Relaxed structures from a DFT study of these cases:
- the reaction Hf(CH3COO)2* + F* + CH3COOH(g) → Hf(CH3COO)3* + HF(g) at a top Hf atom (originally bonded to 6 F) on HfF4(100)
- the reaction Hf(CH3COO)3* + F* → Hf vacancy + HfF(CH3COO)3(g) at a top Hf atom (originally bonded to 6 F) on HfF4(100)
- the reaction Hf* + 4 F* → Hf vacancy + HfF4(g) at a top Hf atom (originally bonded to 6 F) on HfF4(100)
- the reaction Hf* + 4 F* + 3 CH3COOH(g) → Hf vacancy + HfF(CH3COO)3(g) + 3 HF(g) at a top Hf atom (originally bonded to 6 F) on HfF4(100)
- the etch reaction HfF4(s) + 3 CH3COOH(g) → HfF(CH3COO)3(g) + 3 HF(g) of bulk HfF4 (C2/c)
- a top Hf atom (originally bonded to 6 F) carrying 2 CH3COO (the surface has 2 F fewer) on HfF4(100)
- a top Hf atom (originally bonded to 6 F) carrying 3 CH3COO (the surface has 3 F fewer) on HfF4(100)

They can include metastable forms and reference structures, such as a clean host or a free molecule. Learned potentials proposed many of the starting structures, and made any amorphous part.

A slab (6 C, 125 F, 9 H, 32 Hf and 6 O atoms), relaxed in r2SCAN+rVV10 with the first 54 atoms held:
178
Lattice="12.5099 0 0 -3.1301 12.1119 0 0 0 32.5" pbc="T T F"
F 6.862 3.337 6
F -0.847 4.198 6.009
F -0.958 9.393 6
F 3.844 10.254 6.009
F 12.185 1.041 6.611
F 3.534 3.062 6.595
F 4.365 7.097 6.611
F 8.224 9.118 6.595
F 9.27 5.714 6.898
F 1.45 11.769 6.898
F 7.005 0.626 7.086
F -0.815 6.682 7.086
F 9.272 3.13 7.294
F 1.452 9.186 7.294
Hf 7.364 2.529 7.61
Hf 10.753 4.718 7.566
Hf -0.456 8.585 7.61
Hf 2.933 10.774 7.566
F 1.586 2.205 8.095
F 6.276 8.261 8.095
F 4.196 5.037 8.199
F 8.885 11.093 8.199
F 5.468 2.561 8.308
F 10.158 8.617 8.308
F 11.482 2.902 8.389
F 3.661 8.958 8.389
Hf -0.117 1.059 8.47
Hf 3.429 3.119 8.461
Hf 4.573 7.115 8.47
Hf 8.118 9.175 8.461
F 7.421 4.031 8.985
F -0.319 5.206 9.028
F -0.399 10.087 8.985
F 4.371 11.262 9.028
F 1.973 4.347 9.243
F 6.662 10.404 9.243
F 10.512 0.708 9.254
F 3.602 1.217 9.28
F 8.157 1.512 9.276
F 6.129 6.044 9.302
F 2.691 6.764 9.254
F 8.292 7.274 9.28
F 0.337 7.568 9.277
F -1.691 12.1 9.302
F 9.638 5.04 9.384
F 1.818 11.096 9.384
F 0.243 1.979 10.409
F 4.248 3.604 10.396
Hf 7.881 5.522 10.368
Hf 1.084 5.927 10.354
F 4.932 8.034 10.41
F 8.938 9.661 10.396
Hf 0.06 11.578 10.368
Hf 5.774 11.983 10.354
F 7.161 0.314 11.419
F 8.663 3.904 11.448
F 0.608 4.199 11.445
F 6.292 4.596 11.424
F 2.773 5.399 11.412
F -0.646 6.356 11.445
F -1.535 10.648 11.398
F 7.465 11.459 11.425
F 4.664 0.392 11.505
F 2.284 0.917 11.512
F 9.436 1.514 11.513
F 9.364 6.442 11.503
F 6.982 6.978 11.518
F 1.628 7.576 11.512
F 0.833 9.96 11.451
F 5.294 10.26 11.46
Hf 0.916 2.273 12.336
F 2.786 3.077 12.346
Hf 4.384 4.423 12.309
F 4.689 6.439 12.324
Hf 5.606 8.325 12.34
Hf 9.081 10.482 12.309
F 0.004 0.389 12.355
F 7.473 9.139 12.354
F 11.424 2.56 12.719
F 9.849 8.622 12.739
F 5.175 2.568 12.751
F 3.611 8.616 12.751
F 10.359 4.745 13.048
F 2.526 10.8 13.032
Hf 5.964 0.701 13.12
F 7.557 2.054 13.128
Hf 9.429 2.874 13.11
Hf 10.643 6.771 13.136
F -0.275 8.125 13.098
Hf 1.6 8.93 13.105
F 0.883 3.645 13.921
F 3.147 4.893 13.944
F -2.094 10.811 13.89
F 4.035 0.513 13.995
F 9.735 0.978 14.015
F 1.654 1.24 14.012
F 8.071 4.204 13.967
F 5.655 4.766 13.951
F -0.266 5.812 14.049
F 8.743 6.55 13.986
F 1.889 7.058 14.033
F 6.284 7.24 14.016
F 5.627 9.661 13.955
F 0.271 10.24 14.015
F 7.887 10.934 13.994
F 4.473 11.816 13.962
F 10.146 3.215 15.033
F 2.346 9.321 15.032
F 6.084 1.384 15.073
Hf 1.446 5.275 15.09
Hf 7.151 5.668 15.094
F -1.746 7.572 15.089
Hf 6.156 11.339 15.084
Hf -0.669 11.747 15.101
F 0.657 0.005 16.012
F 2.248 3.631 16.068
F 6.729 3.823 16.131
F 8.316 0.735 16.199
F -0.139 4.419 16.215
F 8.855 5.153 16.224
F 0.589 6.874 16.245
F 7.669 7.305 16.188
F 6.957 9.754 16.163
F -1.101 9.95 16.194
F 4.517 10.431 16.172
F 1.105 11.265 16.185
F 2.927 5.954 16.313
F 5.495 5.977 16.312
F 10.635 0.025 16.397
F 2.844 1.135 16.449
Hf 2.641 10.129 16.932
Hf 6.881 1.969 16.99
Hf 10.455 4.061 16.974
Hf -0.906 8.054 17.016
F 3.309 8.193 16.979
F 4.863 2.328 17.116
F 11.348 2.257 17.156
F 10.886 6.107 17.244
F 8.75 2.889 17.313
F 6.2 0.011 17.408
F 9.617 8.444 17.428
F 0.925 9.088 17.411
F 5.649 8.113 17.54
Hf 2.95 2.749 17.839
Hf 7.585 8.66 17.821
Hf 12.187 0.382 17.861
Hf 4.221 6.583 17.902
F 1.089 1.906 18.022
F 4.105 4.477 18.007
F 8.37 10.539 18.089
F -1.914 11.584 18.572
O 1.714 4.145 18.844
O 7.834 6.792 18.778
F 6.821 2.174 18.869
F 10.495 4.143 18.87
F -0.777 7.936 18.9
O 3.188 9.948 18.88
O 2.42 6.26 18.95
O 5.797 5.962 19.132
C 1.658 5.314 19.316
F 11.235 0.8 19.446
C 7.04 6.004 19.375
F 3.493 1.937 19.455
O 4.103 8.013 19.54
F 6.882 9.129 19.54
C 3.762 9.191 19.755
H -0.351 5.306 19.983
H 8.569 4.714 20.09
C 7.596 5.086 20.406
C 0.632 5.589 20.36
H 6.911 4.268 20.608
H 0.638 6.632 20.656
H 4.826 10.556 20.933
C 4.035 9.815 21.077
H 0.838 4.937 21.213
H 7.75 5.67 21.318
H 3.151 10.346 21.428
H 4.368 9.072 21.794

A slab (6 C, 125 F, 9 H, 32 Hf and 6 O atoms), relaxed in r2SCAN+rVV10 with the first 54 atoms held:
178
Lattice="12.5099 0 0 -3.1301 12.1119 0 0 0 32.5" pbc="T T F"
F 6.862 3.337 6
F -0.847 4.198 6.009
F -0.958 9.393 6
F 3.844 10.254 6.009
F 12.185 1.041 6.611
F 3.534 3.062 6.595
F 4.365 7.097 6.611
F 8.224 9.118 6.595
F 9.27 5.714 6.898
F 1.45 11.769 6.898
F 7.005 0.626 7.086
F -0.815 6.682 7.086
F 9.272 3.13 7.294
F 1.452 9.186 7.294
Hf 7.364 2.529 7.61
Hf 10.753 4.718 7.566
Hf -0.456 8.585 7.61
Hf 2.933 10.774 7.566
F 1.586 2.205 8.095
F 6.276 8.261 8.095
F 4.196 5.037 8.199
F 8.885 11.093 8.199
F 5.468 2.561 8.308
F 10.158 8.617 8.308
F 11.482 2.902 8.389
F 3.661 8.958 8.389
Hf -0.117 1.059 8.47
Hf 3.429 3.119 8.461
Hf 4.573 7.115 8.47
Hf 8.118 9.175 8.461
F 7.421 4.031 8.985
F -0.319 5.206 9.028
F -0.399 10.087 8.985
F 4.371 11.262 9.028
F 1.973 4.347 9.243
F 6.662 10.404 9.243
F 10.512 0.708 9.254
F 3.602 1.217 9.28
F 8.157 1.512 9.276
F 6.129 6.044 9.302
F 2.691 6.764 9.254
F 8.292 7.274 9.28
F 0.337 7.568 9.277
F -1.691 12.1 9.302
F 9.638 5.04 9.384
F 1.818 11.096 9.384
F 0.243 1.979 10.409
F 4.248 3.604 10.396
Hf 7.881 5.522 10.368
Hf 1.084 5.927 10.354
F 4.932 8.034 10.41
F 8.938 9.661 10.396
Hf 0.06 11.578 10.368
Hf 5.774 11.983 10.354
F 7.158 0.286 11.417
F 0.599 4.205 11.448
F 6.291 4.598 11.433
F 2.77 5.401 11.421
F -0.647 6.37 11.444
F 0.84 9.961 11.442
F -1.538 10.648 11.404
F 7.462 11.457 11.429
F 4.659 0.396 11.515
F 2.28 0.912 11.513
F 9.446 1.52 11.501
F 8.66 3.924 11.472
F 9.376 6.448 11.484
F 6.982 6.976 11.519
F 1.617 7.581 11.503
F 5.3 10.255 11.456
Hf 0.912 2.273 12.33
F 2.779 3.078 12.324
Hf 4.388 4.426 12.311
F 4.688 6.439 12.327
Hf 5.603 8.327 12.337
Hf 9.073 10.48 12.313
F -0.005 0.39 12.36
F 7.471 9.134 12.356
F 11.421 2.568 12.717
F 3.608 8.619 12.735
F 9.849 8.618 12.746
F 5.168 2.584 12.754
F 7.552 2.057 13.041
F 2.534 10.802 13.045
Hf 5.965 0.712 13.117
Hf 9.423 2.862 13.122
F 10.334 4.744 13.079
Hf 10.643 6.763 13.127
F -0.272 8.126 13.143
Hf 1.603 8.932 13.105
F 0.902 3.625 13.927
F 8.697 6.521 13.919
F 5.6 9.677 13.947
F 0.271 10.295 13.948
F -2.118 10.81 13.896
F 4.076 0.543 14.037
F 9.704 0.959 14.003
F 1.66 1.231 13.998
F 3.173 4.849 13.96
F 5.666 4.806 13.989
F -0.244 5.792 14.001
F 1.915 7.021 13.976
F 6.268 7.264 14.021
F 7.868 10.908 14.008
F 4.434 11.842 14.017
F 8.05 4.139 14.059
F 6.136 1.545 15.025
F 10.18 3.179 15.034
F 2.299 9.255 15.042
Hf 1.46 5.279 15.063
Hf 7.168 5.711 15.112
F -1.774 7.499 15.087
Hf 6.136 11.315 15.11
Hf -0.679 11.745 15.083
F -2.457 12.104 16.043
F 2.225 3.672 16.123
F 7.75 7.428 16.086
F -1.06 9.921 16.112
F 8.34 0.758 16.223
F -0.142 4.433 16.184
F 8.922 5.201 16.16
F 0.594 6.849 16.195
F 6.866 9.719 16.229
F 4.491 10.45 16.18
F 1.067 11.265 16.187
F 6.679 3.985 16.266
F 2.951 6.036 16.26
F 10.666 0.018 16.351
F 2.834 1.152 16.419
F 5.547 6.266 16.407
Hf 6.881 2.029 16.958
Hf 10.48 4.066 16.953
Hf -0.869 8.049 16.989
Hf 2.615 10.181 16.95
F 4.851 2.341 17.091
F 3.463 8.275 17.13
F 11.394 2.257 17.157
F 6.184 0.09 17.295
F 8.75 2.943 17.269
F 10.906 6.116 17.279
F 9.678 8.591 17.335
F 0.942 9.024 17.343
Hf 2.931 2.691 17.847
Hf 12.116 0.322 17.878
F 4.05 4.456 17.938
Hf 7.711 8.574 17.852
Hf 4.151 6.52 17.953
F 1.129 1.742 18.12
F 8.003 10.589 18.221
O 7.669 6.49 18.378
O 5.689 8.496 18.395
F -2.091 11.339 18.528
F 6.835 2.19 18.84
F 2.842 10.176 18.83
O 1.688 4.058 18.896
F 10.525 4.116 18.85
O 2.339 6.19 18.892
F -0.793 7.97 18.872
O 5.714 5.824 19.164
C 6.984 5.81 19.195
C 1.597 5.244 19.313
F 11.228 0.858 19.464
F 3.58 1.954 19.456
C 5.023 8.657 19.51
O 4.12 7.83 19.727
F 8.109 8.58 19.727
H 8.514 4.463 19.795
H -0.422 5.438 19.882
H 5.348 10.709 19.861
C 7.664 4.989 20.227
C 0.564 5.56 20.334
C 5.351 9.772 20.42
H 6.974 4.296 20.697
H 0.674 6.574 20.702
H 6.365 9.629 20.801
H 8.07 5.684 20.969
H 0.629 4.824 21.137
H 4.629 9.817 21.229

A slab (6 C, 125 F, 9 H, 32 Hf and 6 O atoms), relaxed in r2SCAN+rVV10 with the first 54 atoms held:
178
Lattice="12.5099 0 0 -3.1301 12.1119 0 0 0 32.5" pbc="T T F"
F 6.862 3.337 6
F -0.847 4.198 6.009
F -0.958 9.393 6
F 3.844 10.254 6.009
F 12.185 1.041 6.611
F 3.534 3.062 6.595
F 4.365 7.097 6.611
F 8.224 9.118 6.595
F 9.27 5.714 6.898
F 1.45 11.769 6.898
F 7.005 0.626 7.086
F -0.815 6.682 7.086
F 9.272 3.13 7.294
F 1.452 9.186 7.294
Hf 7.364 2.529 7.61
Hf 10.753 4.718 7.566
Hf -0.456 8.585 7.61
Hf 2.933 10.774 7.566
F 1.586 2.205 8.095
F 6.276 8.261 8.095
F 4.196 5.037 8.199
F 8.885 11.093 8.199
F 5.468 2.561 8.308
F 10.158 8.617 8.308
F 11.482 2.902 8.389
F 3.661 8.958 8.389
Hf -0.117 1.059 8.47
Hf 3.429 3.119 8.461
Hf 4.573 7.115 8.47
Hf 8.118 9.175 8.461
F 7.421 4.031 8.985
F -0.319 5.206 9.028
F -0.399 10.087 8.985
F 4.371 11.262 9.028
F 1.973 4.347 9.243
F 6.662 10.404 9.243
F 10.512 0.708 9.254
F 3.602 1.217 9.28
F 8.157 1.512 9.276
F 6.129 6.044 9.302
F 2.691 6.764 9.254
F 8.292 7.274 9.28
F 0.337 7.568 9.277
F -1.691 12.1 9.302
F 9.638 5.04 9.384
F 1.818 11.096 9.384
F 0.243 1.979 10.409
F 4.248 3.604 10.396
Hf 7.881 5.522 10.368
Hf 1.084 5.927 10.354
F 4.932 8.034 10.41
F 8.938 9.661 10.396
Hf 0.06 11.578 10.368
Hf 5.774 11.983 10.354
F 7.163 0.343 11.399
F 8.691 3.915 11.449
F 6.3 4.592 11.427
F 2.781 5.386 11.392
F -0.677 6.352 11.396
F -1.559 10.662 11.408
F 7.462 11.46 11.432
F 4.663 0.444 11.459
F 2.275 0.91 11.524
F 9.436 1.527 11.502
F 0.61 4.202 11.456
F 9.365 6.435 11.504
F 6.985 6.979 11.516
F 0.794 9.965 11.472
F 5.288 10.267 11.465
F 1.619 7.532 11.58
Hf 0.915 2.265 12.344
Hf 4.378 4.425 12.299
F 4.691 6.437 12.306
Hf 5.601 8.329 12.326
Hf 9.076 10.484 12.322
F -0.012 0.393 12.374
F 2.789 3.067 12.355
F 7.467 9.143 12.35
F 5.175 2.581 12.749
F 11.42 2.573 12.739
F 3.614 8.609 12.72
F 9.841 8.625 12.76
F 2.506 10.82 12.903
Hf 5.943 0.704 13.092
F 7.553 2.055 13.147
Hf 9.417 2.869 13.111
F 10.372 4.746 13.135
Hf 10.67 6.771 13.094
F -0.278 8.145 13.062
Hf 1.629 8.953 13.167
F 3.987 0.476 13.921
F 0.906 3.612 13.932
F 8.051 4.249 13.909
F 3.108 4.924 13.921
F -0.152 5.84 13.919
F -2.092 10.816 13.924
F 4.449 11.793 13.895
F 9.743 0.942 13.955
F 1.621 1.221 14.044
F 5.62 4.781 13.951
F 8.759 6.576 13.979
F 6.271 7.249 14.001
F 5.627 9.645 13.965
F 7.885 10.922 14.018
F 0.275 10.182 14.105
F 1.876 7.173 14.218
F 6.021 1.367 15.036
F 2.569 9.523 14.952
Hf 6.085 11.342 15.049
F 10.01 3.14 15.084
Hf 1.435 5.26 15.098
Hf 7.14 5.691 15.053
F -1.681 7.495 15.069
Hf -0.646 11.733 15.118
F -0.347 4.372 16.005
F 0.671 0.011 16.136
F 8.297 0.856 16.05
F 6.747 3.815 16.056
F 7.683 7.346 16.14
F 2.074 3.63 16.194
F 8.809 5.187 16.23
F 7.041 9.853 16.204
F 4.594 10.53 16.188
F 1.104 11.35 16.155
F 2.987 5.915 16.277
F 5.531 5.969 16.32
F -1.197 10.004 16.284
F 10.538 0.12 16.438
F 2.79 1.189 16.436
F 0.547 6.562 16.428
F 0.924 8.88 16.627
Hf -0.861 8.028 16.94
Hf 6.852 1.987 16.955
F 4.825 2.352 17.036
Hf 10.382 4.116 16.96
F 3.263 8.176 17.037
Hf 2.622 10.147 17.057
F 11.446 2.324 17.189
F 10.825 6.104 17.333
F 6.241 0.08 17.393
F 8.75 2.889 17.359
F 9.655 8.379 17.437
F 5.714 8.098 17.53
Hf 12.018 0.487 17.774
Hf 7.647 8.689 17.771
Hf 2.976 2.714 17.874
Hf 4.227 6.582 17.9
F 4.093 4.436 18.016
F 8.779 10.6 18.013
F 1.203 1.444 18.32
F 1.475 10.302 18.575
O 3.995 10.013 18.694
F 6.746 2.312 18.818
O 1.674 4.034 18.844
O 7.822 6.886 18.816
F -0.557 8.085 18.8
F 10.526 4.084 18.86
O 2.415 6.148 18.928
O 5.837 5.906 19.085
C 1.628 5.231 19.286
C 7.058 6.031 19.37
F 7.009 9.399 19.421
F 11.181 0.664 19.455
F 3.591 1.951 19.481
O 4.144 7.94 19.526
C 4.186 9.206 19.644
H -0.409 5.441 19.799
H 8.592 4.72 20.028
C 0.565 5.548 20.279
C 7.652 5.132 20.397
H 6.963 4.336 20.661
H 0.679 6.557 20.66
H 5.086 10.646 20.913
C 4.438 9.776 20.999
H 0.597 4.806 21.078
H 7.892 5.734 21.277
H 3.476 10.113 21.394
H 4.866 9.034 21.667

A molecule (6 C, 1 F, 9 H, 1 Hf and 6 O atoms), relaxed in r2SCAN+rVV10:
23
pbc="F F F"
Hf 0.019 -0.79 0.25
F -0.165 -2.613 0.742
O -0.516 1.194 -0.569
C -1.669 0.75 -0.88
C -2.687 1.617 -1.535
O -1.94 -0.466 -0.613
H -3.562 1.682 -0.887
H -2.287 2.607 -1.729
H -3.011 1.146 -2.463
O -1.094 -0.086 2.032
C -0.002 0.218 2.598
C 0.045 0.769 3.978
O 1.079 0.019 1.942
H -0.948 1.044 4.318
H 0.722 1.622 4.007
H 0.459 0.005 4.639
O 2.036 -0.745 -0.511
C 1.664 -1.111 -1.68
C 2.666 -1.337 -2.755
O 0.424 -1.292 -1.869
H 3.442 -0.576 -2.706
H 3.14 -2.305 -2.579
H 2.185 -1.352 -3.729

A molecule (6 C, 1 F, 9 H, 1 Hf and 6 O atoms), relaxed in r2SCAN+rVV10:
23
pbc="F F F"
Hf 0.462 -0.834 -0.348
F 1.328 -2.392 -1
O -1.66 -0.473 0.223
C -1.605 -1.452 1.024
C -2.742 -1.806 1.914
O -0.516 -2.124 1.064
H -2.543 -1.372 2.897
H -3.672 -1.394 1.533
H -2.804 -2.885 2.035
O 0.847 0.349 1.497
C 2.049 0.513 1.136
C 2.995 1.361 1.908
O 2.427 -0.063 0.057
H 3.992 0.928 1.885
H 2.644 1.499 2.927
H 3.045 2.336 1.417
O -0.366 -0.609 -2.315
C -0.292 0.669 -2.273
C -0.835 1.492 -3.386
O 0.233 1.192 -1.248
H -0.385 2.48 -3.388
H -0.69 0.984 -4.337
H -1.911 1.599 -3.225
